Relaxed point defects in Nd3TaO7 (C2221)

Each is one defect in a periodic cell, named by the atoms that it adds and removes. Nearby atoms may have rearranged, and its site needn't be the most stable one. Unless it was free, the lattice is the bulk crystal's, which may come from another functional.

O in place of one Nd atom (Nd17O43Ta6, charge -1), loosely relaxed in r2SCAN:
66
Lattice="3.8834 -5.4315 -7.6643 3.8834 5.4315 -7.6643 7.7667 0 7.6643" pbc="T T T"
Nd 8.029 -0.044 -11.35
Nd 5.743 2.554 -9.659
Nd 5.893 -2.897 -9.551
O 7.773 -1.504 -9.514
O 11.818 0.616 -9.545
O 7.744 1.367 -9.445
O 5.223 -1.178 -8.112
O 10.45 -1.393 -7.98
O 6.365 4.079 -7.944
Nd 7.3 -0.075 -7.573
Ta 11.731 0.007 -7.645
O 5.94 -4.218 -7.433
O 5.277 1.394 -7.393
O 10.443 1.422 -7.363
O 5.559 -3.436 -6.233
O 4.231 -3.927 -5.845
Nd 9.83 -2.474 -5.802
O 7.939 -1.251 -5.763
O 3.773 -0.441 -5.755
O 7.773 1.575 -5.789
O 11.711 -0.625 -5.733
Nd 9.629 2.941 -5.72
Nd 5.961 2.964 -5.737
O 3.862 4.063 -5.692
O 9.069 -4.005 -4.134
O 5.279 1.312 -4.071
O 10.175 1.332 -4.092
O 13.217 1.308 -4.143
O 2.281 1.351 -3.985
Nd 8.044 0.006 -3.891
Ta 7.742 -5.369 -3.818
Ta 3.857 0.017 -3.81
Ta 11.722 0.036 -3.816
O 6.156 -4.267 -3.747
O 2.242 -1.281 -3.698
O 10.199 -1.274 -3.597
O 6.271 4.032 -3.602
O 9.186 4.12 -3.631
O 13.059 -1.336 -3.546
O 4.923 -1.361 -3.192
O 11.614 -4.045 -1.98
Nd 9.58 -2.928 -1.955
O 7.766 -1.492 -1.983
O 11.65 0.774 -1.952
Nd 5.96 -2.942 -1.858
O 7.784 1.406 -1.92
Nd 5.694 2.465 -1.911
Nd 9.819 2.578 -1.94
O 11.667 3.946 -1.95
O 3.732 0.73 -1.846
O 10.124 -1.278 -0.253
O 5.4 -1.253 -0.17
O 9.391 4.118 -0.179
Nd 11.488 5.353 -0.085
Ta 3.947 -0.06 -0.006
Nd 8.012 -0.027 -0.035
Ta 11.62 0.06 0.016
O 9.463 -4.143 0.244
O 10.073 1.35 0.163
O 5.116 1.463 0.259
Nd 10.011 -2.481 1.883
O 7.894 -1.475 1.869
O 3.788 -0.536 1.913
O 7.76 1.453 1.873
Nd 9.567 2.928 1.957
Nd 7.983 -0.002 3.772

O in place of one Nd atom (Nd17O43Ta6, charge -3), loosely relaxed in r2SCAN:
66
Lattice="3.8834 -5.4315 -7.6643 3.8834 5.4315 -7.6643 7.7667 0 7.6643" pbc="T T T"
Nd 7.971 -0.07 -11.504
O 7.783 1.346 -9.573
Nd 5.706 2.477 -9.634
Nd 5.987 -2.937 -9.474
O 7.768 -1.553 -9.537
O 11.585 0.583 -9.538
O 6.63 3.973 -8.023
O 5.4 -1.364 -7.822
O 9.981 -1.326 -7.815
Ta 3.917 -0.016 -7.632
Nd 7.811 -0.026 -7.622
Ta 11.536 -0.039 -7.62
O 5.424 1.293 -7.476
O 9.966 1.258 -7.421
O 6.625 -4.019 -7.277
O 12.744 1.429 -7.321
Nd 5.946 2.941 -5.845
Nd 5.684 -2.551 -5.67
Nd 9.857 -2.584 -5.706
O 7.785 -1.443 -5.672
O 11.58 -0.682 -5.706
O 3.939 -0.61 -5.718
O 7.749 1.474 -5.676
Nd 9.587 2.87 -5.652
O 3.905 3.821 -5.515
O 3.856 -3.806 -5.382
O 9.128 -4.131 -4.05
O 5.35 1.344 -4.082
O 12.849 1.418 -4.128
O 6.263 -4.144 -3.992
O 2.444 1.322 -4.024
O 10.059 1.266 -3.974
Ta 3.951 0.029 -3.819
Nd 7.963 -0.031 -3.79
Ta 11.638 -0.04 -3.79
Ta 7.751 5.387 -3.802
O 2.44 -1.306 -3.612
O 10.075 -1.317 -3.589
O 13.152 -1.239 -3.565
O 6.211 4.101 -3.616
O 5.338 -1.334 -3.518
O 9.034 3.983 -3.506
O 11.652 -3.304 -2.749
O 11.648 3.715 -2.249
Nd 5.927 -2.932 -1.854
O 7.804 -1.57 -1.876
O 11.651 0.554 -1.884
O 3.946 0.65 -1.887
O 7.759 1.349 -1.886
Nd 5.72 2.502 -1.913
Nd 9.556 -3.017 -1.835
Nd 9.855 2.501 -1.837
O 11.7 -4.343 -1.641
O 8.904 3.968 -0.257
O 10.296 -1.401 -0.23
O 5.542 -1.318 -0.123
Ta 3.947 -0.02 0.021
Nd 7.593 -0.023 0.043
O 5.539 1.258 0.21
O 10.325 1.36 0.314
Nd 9.845 -2.555 1.908
O 3.898 -0.676 1.938
O 7.822 1.468 1.9
Nd 9.6 2.99 1.931
O 7.754 -1.396 1.984
Nd 8.105 -0.026 3.873

O in place of one Nd atom (Nd17O43Ta6, charge -5), loosely relaxed in r2SCAN:
66
Lattice="3.8834 -5.4315 -7.6643 3.8834 5.4315 -7.6643 7.7667 0 7.6643" pbc="T T T"
Nd 8.039 -0.112 -11.485
O 7.748 -1.62 -9.598
O 11.59 0.536 -9.579
O 7.818 1.323 -9.566
Nd 5.702 2.404 -9.638
Nd 5.756 -2.833 -9.34
O 6.59 3.945 -8.064
O 10.015 -1.343 -7.863
O 5.79 -1.018 -7.75
Ta 3.913 -0.16 -7.665
Ta 11.585 -0.057 -7.68
Nd 7.896 -0.073 -7.64
O 5.274 1.396 -7.525
O 10.072 1.268 -7.434
O 12.856 1.366 -7.376
O 6.529 -4.081 -7.338
Nd 5.91 2.882 -5.896
Nd 5.627 -2.54 -5.797
O 11.599 -0.721 -5.76
Nd 9.875 -2.636 -5.719
O 7.823 -1.526 -5.677
O 3.923 -0.625 -5.737
O 7.736 1.411 -5.74
Nd 9.551 2.842 -5.673
O 3.912 3.869 -5.543
O 3.838 -3.769 -5.198
O 9.159 -4.223 -4.159
O 12.829 1.385 -4.165
O 6.294 -4.171 -4.055
O 2.472 1.283 -4.098
O 5.358 1.322 -4.103
O 10.031 1.198 -4.006
Ta 11.635 -0.071 -3.857
Nd 7.904 -0.111 -3.815
Ta 3.942 0.005 -3.829
Ta 7.783 5.367 -3.833
O 2.481 -1.353 -3.615
O 10.102 -1.395 -3.618
O 5.401 -1.339 -3.594
O 13.064 -1.348 -3.575
O 6.217 4.065 -3.631
O 9.008 3.908 -3.529
O 11.649 -3.899 -2.438
O 11.653 3.684 -2.28
O 7.803 -1.622 -1.967
Nd 5.676 2.455 -1.953
Nd 5.987 -2.965 -1.931
O 11.636 0.403 -1.924
O 3.946 0.582 -1.915
O 7.742 1.315 -1.916
Nd 9.873 2.42 -1.847
Nd 9.793 -2.871 -1.709
O 8.936 3.93 -0.304
O 11.615 -2.343 -0.198
O 5.492 -1.363 -0.186
O 9.752 -0.933 -0.121
Ta 3.918 -0.055 -0.007
Nd 7.576 -0.097 0.009
O 5.445 1.261 0.203
O 10.475 1.457 0.276
Nd 9.893 -2.549 1.81
O 7.707 -1.509 1.947
O 3.876 -0.733 1.897
O 7.851 1.418 1.852
Nd 9.657 2.929 1.874
Nd 8.152 -0.084 3.804

O in place of one Nd atom (Nd17O43Ta6, charge +2, atomic moments summing to 0.9 μB), loosely relaxed in r2SCAN:
66
Lattice="3.8834 -5.4315 -7.6643 3.8834 5.4315 -7.6643 7.7667 0 7.6643" pbc="T T T"
Nd 7.589 -0.142 -11.332
Nd 5.687 2.5 -9.686
Nd 5.856 -2.895 -9.556
O 11.615 0.673 -9.649
O 7.712 -1.498 -9.481
O 7.745 1.405 -9.495
O 5.285 -1.24 -7.966
O 10.255 -1.28 -7.894
Ta 11.657 0.018 -7.679
Ta 3.901 0.038 -7.645
Nd 7.402 -0.048 -7.537
O 5.32 1.411 -7.411
O 10.364 1.449 -7.44
O 11.748 -0.603 -5.77
Nd 9.655 2.85 -5.764
O 3.812 4.129 -5.751
O 4.365 -3.788 -5.719
Nd 9.841 -2.346 -5.693
O 7.851 -1.274 -5.685
O 3.753 -0.392 -5.725
O 7.718 1.602 -5.716
Nd 5.927 3.044 -5.72
O 5.677 -3.559 -5.461
O 5.994 -4.09 -4.225
O 9.033 -3.967 -4.13
O 13.38 1.276 -4.103
O 5.251 1.434 -4.073
O 10.437 1.413 -4.141
O 2.277 1.355 -3.969
Nd 7.285 -0.06 -3.862
Ta 11.738 0.014 -3.839
Ta 3.828 0.06 -3.82
O 2.33 -1.268 -3.632
O 13.239 -1.334 -3.584
O 9.334 4.143 -3.617
O 6.288 4.255 -3.598
O 10.427 -1.352 -3.54
O 5.18 -1.208 -3.35
O 11.592 -4.048 -1.951
O 7.737 -1.477 -1.986
O 7.722 1.41 -1.964
Nd 9.845 2.41 -1.979
Nd 5.927 -2.93 -1.899
Nd 9.559 -2.862 -1.948
O 11.719 0.703 -1.943
Nd 5.714 2.636 -1.897
O 11.635 3.904 -1.937
O 3.855 0.776 -1.823
O 2.491 -1.261 -0.305
O 9.227 4.096 -0.333
O 5.497 -1.26 -0.243
O 10.16 -1.284 -0.244
Nd 11.285 5.304 -0.159
Ta 4.184 0.047 -0.009
Nd 8.01 0.002 -0.041
O 2.097 0.126 0.097
O 10.1 1.35 0.143
O 9.391 -4.134 0.223
O 5.255 1.521 0.299
Nd 9.952 -2.447 1.893
O 7.92 -1.451 1.875
O 3.953 -0.597 1.892
O 7.727 1.464 1.89
Nd 9.55 2.879 1.905
Ta 4.068 -0.074 3.826
Nd 7.971 0.002 3.79

O in place of one Nd atom (Nd17O43Ta6, charge -2, atomic moments summing to 0.9 μB), loosely relaxed in r2SCAN:
66
Lattice="3.8834 -5.4315 -7.6643 3.8834 5.4315 -7.6643 7.7667 0 7.6643" pbc="T T T"
Nd 7.999 -0.061 -11.522
O 7.736 1.368 -9.575
Nd 5.715 2.463 -9.629
Nd 6.047 -2.943 -9.463
O 7.769 -1.541 -9.545
O 11.568 0.593 -9.544
O 5.39 -1.361 -7.847
O 9.989 -1.335 -7.825
Ta 3.899 -0.026 -7.638
Nd 7.78 -0.028 -7.609
Ta 11.523 -0.037 -7.624
O 5.395 1.303 -7.48
O 9.961 1.255 -7.426
O 6.663 -4.005 -7.296
O 12.741 1.425 -7.321
Nd 5.947 2.95 -5.854
Nd 5.695 -2.552 -5.69
Nd 9.844 -2.586 -5.711
O 7.79 -1.432 -5.684
O 11.571 -0.675 -5.704
O 3.927 -0.621 -5.723
O 7.742 1.468 -5.692
Nd 9.581 2.856 -5.663
O 3.909 3.845 -5.526
O 3.877 -3.832 -5.419
O 5.367 1.338 -4.087
O 12.843 1.435 -4.087
O 9.162 -4.151 -4.045
O 6.28 -4.132 -4.001
O 2.451 1.327 -4.029
O 10.048 1.265 -3.967
Ta 3.97 0.027 -3.828
Nd 7.922 -0.034 -3.81
Ta 11.61 -0.049 -3.778
Ta 7.763 5.386 -3.806
O 2.439 -1.301 -3.609
O 10.084 -1.334 -3.569
O 6.212 4.109 -3.631
O 5.355 -1.332 -3.527
O 13.084 -1.285 -3.537
O 9.022 3.957 -3.497
O 11.647 -3.434 -2.619
O 11.646 3.92 -2.123
Nd 5.917 -2.928 -1.852
O 7.784 -1.563 -1.882
O 11.624 0.605 -1.879
O 3.968 0.657 -1.897
O 7.785 1.36 -1.885
Nd 5.738 2.522 -1.92
Nd 9.491 -3.031 -1.824
Nd 9.827 2.481 -1.836
O 11.669 -4.413 -1.544
O 2.771 -1.465 -0.374
O 8.911 3.973 -0.271
O 10.29 -1.419 -0.241
O 5.559 -1.316 -0.124
Ta 3.978 -0.023 0.016
Nd 7.609 -0.03 0.04
O 5.568 1.255 0.2
O 10.273 1.331 0.309
Nd 9.861 -2.591 1.903
O 3.91 -0.672 1.93
O 7.831 1.485 1.925
Nd 9.611 3.026 1.906
O 7.766 -1.396 1.982
Nd 8.167 -0.001 3.753

O in place of one Nd atom (Nd17O43Ta6, charge -4, atomic moments summing to 0.9 μB), loosely relaxed in r2SCAN:
66
Lattice="3.8834 -5.4315 -7.6643 3.8834 5.4315 -7.6643 7.7667 0 7.6643" pbc="T T T"
Nd 8.033 -0.094 -11.494
O 7.754 -1.618 -9.612
O 11.614 0.565 -9.574
O 7.804 1.314 -9.56
Nd 5.701 2.412 -9.638
Nd 5.824 -2.88 -9.431
O 6.604 3.938 -8.046
O 10.023 -1.347 -7.869
O 5.753 -1.102 -7.76
Ta 3.914 -0.105 -7.663
Ta 11.59 -0.054 -7.671
Nd 7.893 -0.095 -7.642
O 5.285 1.365 -7.5
O 10.064 1.26 -7.433
O 12.874 1.356 -7.38
O 6.523 -4.068 -7.346
Nd 5.922 2.895 -5.879
O 11.599 -0.712 -5.752
Nd 9.885 -2.625 -5.729
Nd 5.664 -2.541 -5.742
O 7.829 -1.523 -5.674
O 3.926 -0.633 -5.739
O 7.731 1.408 -5.744
Nd 9.552 2.836 -5.682
O 3.909 3.855 -5.535
O 3.861 -3.788 -5.271
O 12.856 1.37 -4.156
O 9.165 -4.176 -4.094
O 2.464 1.295 -4.069
O 5.359 1.322 -4.099
O 6.296 -4.161 -4.042
O 10.038 1.199 -4.008
Nd 7.915 -0.102 -3.814
Ta 11.629 -0.069 -3.845
Ta 3.944 0.007 -3.839
Ta 7.783 5.373 -3.83
O 2.478 -1.352 -3.618
O 10.113 -1.404 -3.605
O 13.051 -1.361 -3.57
O 5.388 -1.337 -3.574
O 6.229 4.082 -3.632
O 9.021 3.925 -3.538
O 11.666 -3.943 -2.381
O 11.657 3.692 -2.262
O 7.795 -1.625 -1.967
Nd 5.69 2.469 -1.95
Nd 5.969 -2.957 -1.907
O 11.642 0.45 -1.92
O 3.935 0.602 -1.916
O 7.743 1.305 -1.908
Nd 9.866 2.435 -1.856
Nd 9.7 -2.997 -1.836
O 11.55 -2.172 -0.278
O 8.931 3.93 -0.303
O 5.496 -1.347 -0.178
O 9.798 -1 -0.119
Nd 7.566 -0.105 0.013
Ta 3.911 -0.04 -0.011
O 5.463 1.254 0.2
O 10.423 1.429 0.277
Nd 9.876 -2.57 1.832
O 7.707 -1.519 1.938
O 3.887 -0.697 1.904
O 7.842 1.411 1.858
Nd 9.635 2.942 1.877
Nd 8.145 -0.098 3.8

O in place of one Ta atom (Nd18O43Ta5, charge +1, atomic moments summing to 1.7 μB), loosely relaxed in r2SCAN:
66
Lattice="3.8834 -5.4315 -7.6643 3.8834 5.4315 -7.6643 7.7667 0 7.6643" pbc="T T T"
Nd 8.163 -0.094 -11.457
Nd 5.785 2.307 -9.794
Nd 5.942 -2.958 -9.587
O 7.768 -1.513 -9.589
O 11.67 0.591 -9.603
O 7.842 1.386 -9.575
O 5.377 4.117 -8.307
O 10.158 -1.353 -7.902
O 5.399 -1.377 -7.841
Nd 7.657 -0.061 -7.665
Ta 11.61 0.003 -7.715
Ta 3.945 -0.032 -7.633
O 5.471 1.255 -7.537
O 10.225 1.402 -7.459
O 5.817 -4.057 -7.437
O 3.883 -0.614 -5.752
O 11.592 -0.628 -5.759
O 7.794 1.448 -5.81
Nd 5.96 2.858 -5.836
Nd 9.849 -2.464 -5.741
O 7.745 -1.447 -5.725
O 3.902 4.035 -5.684
Nd 5.646 -2.465 -5.618
Nd 9.629 2.851 -5.646
O 7.802 4.445 -5.631
O 3.811 -3.911 -5.523
O 9.194 -4.109 -4.178
O 5.379 1.287 -4.161
O 12.744 1.493 -4.196
O 6.345 -4.157 -4.059
O 2.312 1.319 -4.121
O 9.984 1.28 -3.954
Ta 11.589 -0.027 -3.838
Nd 7.89 0.056 -3.841
O 10.07 -1.335 -3.664
Ta 3.841 0.062 -3.723
O 2.295 -1.279 -3.61
O 13.01 -1.305 -3.574
O 6.29 4.077 -3.573
O 5.176 -1.392 -3.493
O 9.439 4.178 -3.493
O 11.579 -4.084 -1.962
Nd 6.035 -2.97 -1.961
Nd 9.554 -2.969 -1.977
O 3.855 0.889 -2.028
Nd 5.691 2.481 -1.996
O 7.773 -1.465 -1.926
O 11.659 0.599 -1.923
O 7.858 1.475 -1.887
Nd 9.884 2.529 -1.858
O 11.882 3.804 -1.388
O 10.23 -1.336 -0.293
O 5.631 -1.127 -0.163
O 9.233 4.135 -0.213
O 4.865 -0.026 -0.002
Nd 8.108 0.006 -0.038
O 5.677 1.068 0.144
Nd 11.428 -5.245 0.176
O 9.221 -4.084 0.228
O 10.238 1.314 0.267
Nd 9.827 -2.459 1.902
O 7.778 -1.355 1.866
O 7.781 1.531 1.883
Nd 9.583 2.984 1.94
Ta 3.988 -0.104 3.711
Nd 7.877 0.111 3.709

O in place of one Ta atom (Nd18O43Ta5, charge +3, atomic moments summing to 1.7 μB), loosely relaxed in r2SCAN:
66
Lattice="3.8834 -5.4315 -7.6643 3.8834 5.4315 -7.6643 7.7667 0 7.6643" pbc="T T T"
Nd 8.026 -0.028 -11.535
Nd 5.67 2.353 -9.752
Nd 5.912 -2.867 -9.664
O 7.736 -1.468 -9.637
O 11.601 0.561 -9.613
O 7.783 1.429 -9.609
O 10.091 -1.359 -7.882
O 5.424 -1.377 -7.828
Nd 7.703 -0.019 -7.688
Ta 11.526 -0.002 -7.714
Nd 15.052 -0.007 -7.673
Ta 3.944 -0.026 -7.633
O 5.431 1.336 -7.526
O 10.124 1.361 -7.477
O 3.932 -3.957 -5.853
O 7.744 -1.448 -5.753
O 11.577 -0.618 -5.766
O 7.791 1.446 -5.764
O 3.857 3.985 -5.784
Nd 9.828 -2.453 -5.706
O 3.89 -0.588 -5.745
Nd 5.941 2.793 -5.69
Nd 9.609 2.896 -5.673
Nd 5.634 -2.376 -5.582
O 7.749 4.449 -5.642
O 9.052 -4.057 -4.179
O 6.232 -4.154 -4.083
O 2.304 1.293 -4.113
O 5.399 1.262 -4.088
O 13.047 1.316 -4.142
O 10.104 1.319 -4.016
Ta 11.619 -0.017 -3.85
Ta 7.797 5.346 -3.942
Nd 7.916 0.037 -3.833
Ta 3.841 0.062 -3.694
O 12.982 -1.394 -3.617
O 2.352 -1.317 -3.602
O 10.085 -1.315 -3.641
O 6.189 4.093 -3.596
O 5.201 -1.378 -3.511
O 9.334 4.179 -3.529
Nd 5.992 -3 -1.989
Nd 9.541 -2.956 -1.997
O 3.812 0.906 -1.998
Nd 5.684 2.495 -1.979
O 11.604 -4.04 -1.905
O 7.773 -1.506 -1.914
O 11.67 0.592 -1.936
O 7.812 1.424 -1.906
Nd 9.873 2.534 -1.895
O 11.768 3.921 -1.769
O 10.243 -1.341 -0.295
O 5.687 -1.103 -0.191
O 9.169 4.101 -0.229
O 4.923 -0.019 0.027
Nd 8.132 -0.023 -0.026
O 2.3 -0.356 0.141
O 9.158 -4.106 0.205
O 2.173 0.883 0.247
O 5.701 1.066 0.199
O 10.218 1.294 0.248
Nd 9.868 -2.526 1.883
O 7.832 -1.417 1.908
O 7.754 1.474 1.911
Nd 9.543 2.91 1.927
Nd 7.97 -0.068 3.866

O in place of one Ta atom (Nd18O43Ta5, charge -1, atomic moments summing to 1.7 μB), loosely relaxed in r2SCAN:
66
Lattice="3.8834 -5.4315 -7.6643 3.8834 5.4315 -7.6643 7.7667 0 7.6643" pbc="T T T"
Nd 8.064 -0.01 -11.476
Nd 5.688 2.44 -9.716
Nd 5.958 -2.878 -9.607
O 7.769 -1.474 -9.576
O 11.632 0.652 -9.573
O 7.788 1.441 -9.569
O 10.212 -1.329 -7.936
O 5.472 -1.345 -7.807
Nd 7.59 -0.011 -7.67
Ta 11.592 0.019 -7.711
Nd 15.222 0.007 -7.655
Ta 3.908 -0.014 -7.639
O 6.052 -4.315 -7.457
O 5.465 1.336 -7.518
O 10.262 1.383 -7.373
Nd 9.841 -2.609 -5.833
O 7.765 -1.449 -5.761
O 3.89 -0.624 -5.757
O 11.656 -0.635 -5.763
O 7.817 1.467 -5.781
O 3.903 -3.936 -5.745
Nd 5.985 2.865 -5.712
Nd 9.582 2.997 -5.703
O 3.898 4.023 -5.724
Nd 5.658 -2.442 -5.589
O 7.75 4.522 -5.609
O 9.095 -4.071 -4.149
O 2.341 1.317 -4.102
O 5.387 1.266 -4.136
O 13.03 1.378 -4.135
O 6.247 -4.129 -4.037
O 10.144 1.313 -4.022
Nd 8.058 0.024 -3.86
Ta 11.655 -0.009 -3.867
Ta 7.784 5.356 -3.919
O 10.154 -1.326 -3.668
Ta 3.878 0.071 -3.717
O 2.356 -1.291 -3.616
O 13.056 -1.346 -3.575
O 6.198 4.12 -3.563
O 5.181 -1.403 -3.518
O 9.255 4.139 -3.477
Nd 9.565 -2.954 -2.009
O 7.819 -1.485 -2.012
O 3.842 0.891 -2.031
O 7.832 1.423 -1.987
O 11.645 -4.028 -1.917
Nd 5.984 -2.869 -1.856
O 11.693 0.615 -1.932
Nd 5.687 2.431 -1.926
Nd 9.873 2.514 -1.869
O 11.704 3.914 -1.862
O 10.329 -1.367 -0.327
O 2.167 -1.089 -0.179
O 9.27 4.122 -0.208
O 5.748 -1.273 -0.12
O 2.959 0.01 0.03
Nd 7.672 0.013 -0.011
O 5.751 1.258 0.12
O 9.281 -4.104 0.192
O 10.316 1.356 0.283
Nd 9.873 -2.493 1.852
Nd 9.569 2.942 1.946
O 7.833 -1.407 1.968
O 7.813 1.487 1.99
Nd 8.015 -0.011 3.849

O in place of one Ta atom (Nd18O43Ta5, charge -3), loosely relaxed in r2SCAN:
66
Lattice="3.8834 -5.4315 -7.6643 3.8834 5.4315 -7.6643 7.7667 0 7.6643" pbc="T T T"
Nd 8.084 -0.106 -11.467
Nd 5.73 2.461 -9.701
O 7.739 -1.514 -9.563
O 11.62 0.663 -9.572
O 7.796 1.312 -9.648
Nd 5.929 -2.959 -9.5
O 10.076 -1.139 -7.921
O 7.025 3.45 -7.924
O 5.489 -1.227 -7.847
Nd 7.563 -0.021 -7.668
Ta 11.601 0.048 -7.693
Ta 3.909 0.013 -7.623
O 5.616 -4.061 -7.513
O 5.415 1.37 -7.481
O 10.391 1.505 -7.33
Nd 5.634 -2.6 -5.757
Nd 9.821 -2.518 -5.846
O 7.707 -1.46 -5.751
O 3.878 -0.625 -5.76
Nd 6.059 2.91 -5.766
O 3.956 4.01 -5.799
O 11.612 -0.618 -5.742
O 7.834 1.414 -5.746
Nd 9.595 2.928 -5.593
O 7.827 4.534 -5.588
O 3.726 -3.931 -5.473
O 9.054 -4 -4.159
O 12.754 1.535 -4.184
O 6.253 -4.167 -4.071
O 2.35 1.323 -4.122
O 5.437 1.262 -4.147
O 10.018 1.301 -3.933
Nd 7.931 0.011 -3.825
Ta 11.616 0.012 -3.83
Ta 3.92 0.079 -3.723
O 2.349 -1.271 -3.624
O 10.099 -1.285 -3.619
O 13.078 -1.245 -3.576
O 6.258 4.107 -3.56
O 5.189 -1.396 -3.523
O 9.348 4.21 -3.441
O 11.547 -3.991 -2.062
O 3.857 0.941 -2.063
Nd 9.511 -2.924 -1.991
O 7.839 1.455 -1.951
Nd 5.934 -2.933 -1.914
O 7.718 -1.454 -1.897
O 11.688 0.65 -1.911
Nd 5.67 2.482 -1.901
Nd 9.907 2.547 -1.828
O 11.792 3.958 -1.72
O 4.161 -0.991 -0.585
O 10.388 -1.396 -0.342
O 9.15 4.082 -0.197
O 5.502 -1.457 -0.106
Nd 7.516 0.129 0.025
Nd 11.475 -5.262 0.052
O 5.78 1.47 0.12
O 9.325 -4.096 0.18
O 10.258 1.351 0.292
Nd 9.823 -2.438 1.849
O 7.756 -1.345 1.9
O 7.801 1.538 2.025
Nd 9.586 2.976 1.958
Ta 3.935 -0.046 3.741
Nd 8.024 0.006 3.842

O in place of one Ta atom (Nd18O43Ta5, charge -5), loosely relaxed in r2SCAN:
66
Lattice="3.8834 -5.4315 -7.6643 3.8834 5.4315 -7.6643 7.7667 0 7.6643" pbc="T T T"
Nd 8.053 -0.01 -11.444
O 7.803 -1.468 -9.567
O 11.661 0.642 -9.584
Nd 5.669 2.546 -9.571
Nd 6.044 -2.986 -9.488
O 7.759 1.435 -9.534
O 10.333 -1.39 -8.007
O 5.404 -1.313 -7.902
O 5.682 3.937 -7.824
Nd 7.537 -0.038 -7.657
Ta 11.652 -0.008 -7.716
Ta 3.895 -0.034 -7.63
O 5.725 -4.115 -7.453
O 5.474 1.21 -7.454
O 7.077 -3.481 -7.325
O 10.208 1.211 -7.341
Nd 9.808 -2.671 -5.923
O 3.878 -0.689 -5.773
O 11.684 -0.668 -5.75
O 7.798 1.479 -5.796
Nd 5.985 2.935 -5.814
Nd 5.685 -2.557 -5.699
O 7.799 -1.379 -5.729
Nd 9.582 2.953 -5.743
O 3.82 -3.957 -5.571
O 3.861 4.009 -5.609
O 9.153 -4.14 -4.159
O 5.373 1.245 -4.175
O 6.261 -4.161 -4.061
O 2.384 1.309 -4.084
O 12.937 1.395 -4.148
O 10.118 1.269 -4.025
Ta 7.766 5.325 -3.984
Nd 8.087 -0.006 -3.885
Ta 11.674 -0.028 -3.842
Ta 3.939 0.014 -3.715
O 10.173 -1.356 -3.642
O 2.367 -1.313 -3.617
O 6.19 4.111 -3.606
O 5.206 -1.447 -3.513
O 13.072 -1.339 -3.513
O 9.09 4.012 -3.474
O 7.83 -1.529 -2.073
O 11.582 3.924 -2.1
O 11.658 -4.05 -1.974
Nd 9.587 -3.01 -2.007
O 3.9 0.756 -2.014
O 7.833 1.372 -2.016
O 11.661 0.645 -1.913
Nd 5.693 2.398 -1.934
Nd 9.847 2.482 -1.868
Nd 5.997 -2.919 -1.812
O 10.264 -1.357 -0.328
O 9.349 4.114 -0.185
O 5.851 -1.522 -0.112
Nd 7.559 -0.076 -0.042
Nd 11.656 5.287 -0.041
O 5.896 1.372 0.052
O 9.215 -4.056 0.193
O 10.357 1.401 0.309
Nd 9.869 -2.526 1.867
O 7.825 -1.414 1.984
O 3.887 -0.864 1.971
O 7.833 1.495 1.983
Nd 9.572 2.965 1.977
Nd 8.092 0.019 3.796

O in place of one Ta atom (Nd18O43Ta5, charge -7), loosely relaxed in r2SCAN:
66
Lattice="3.8834 -5.4315 -7.6643 3.8834 5.4315 -7.6643 7.7667 0 7.6643" pbc="T T T"
Nd 8.047 -0.005 -11.386
O 11.686 0.597 -9.57
Nd 5.958 -2.926 -9.524
O 7.765 -1.461 -9.526
O 7.795 1.337 -9.501
Nd 5.874 2.782 -9.532
O 10.127 -1.212 -7.902
O 5.506 -1.256 -7.842
Ta 11.626 0.04 -7.692
O 5.667 3.983 -7.672
Nd 7.618 -0.021 -7.648
O 5.705 -3.993 -7.533
Ta 3.948 -0.012 -7.546
O 5.481 1.259 -7.43
O 10.268 1.348 -7.312
Nd 5.694 -2.589 -5.775
Nd 9.892 -2.496 -5.821
O 7.794 -1.476 -5.785
O 7.786 1.475 -5.772
O 3.93 -0.686 -5.704
O 11.663 -0.632 -5.722
Nd 5.952 2.92 -5.724
Nd 9.573 2.974 -5.695
O 3.854 4.037 -5.557
O 7.743 4.569 -5.633
O 3.814 -3.921 -5.497
O 9.117 -4.077 -4.158
O 12.924 1.441 -4.09
O 6.254 -4.136 -4.035
O 2.404 1.295 -4.04
O 5.462 1.253 -4.009
O 10.112 1.296 -3.997
Nd 7.7 0.012 -3.856
Ta 7.772 5.374 -3.935
O 2.224 -1.235 -3.808
O 5.661 -1.238 -3.772
Ta 11.638 0.031 -3.779
O 10.199 -1.366 -3.597
O 6.19 4.15 -3.553
O 13.087 -1.291 -3.543
Ta 3.942 -0.087 -3.482
O 9.142 4.065 -3.455
O 3.904 -1.401 -2.062
O 11.587 -3.998 -2.01
Nd 9.525 -2.966 -1.972
O 7.824 -1.451 -1.962
O 3.894 1.096 -1.988
O 7.839 1.422 -1.964
O 11.628 3.962 -2.029
O 11.623 0.572 -1.86
Nd 5.705 2.506 -1.869
Nd 9.912 2.481 -1.853
Nd 5.816 -2.641 -1.829
O 10.358 -1.4 -0.271
O 9.162 4.018 -0.183
O 5.87 -1.408 0
Nd 0.105 0.016 0.037
Nd 7.531 0.041 0.036
O 9.255 -4.097 0.216
O 5.834 1.495 0.155
O 10.375 1.395 0.357
Nd 9.841 -2.491 1.881
O 7.798 -1.386 1.99
O 7.84 1.524 2.011
Nd 9.599 2.982 2.012
Nd 8.043 0.039 3.81
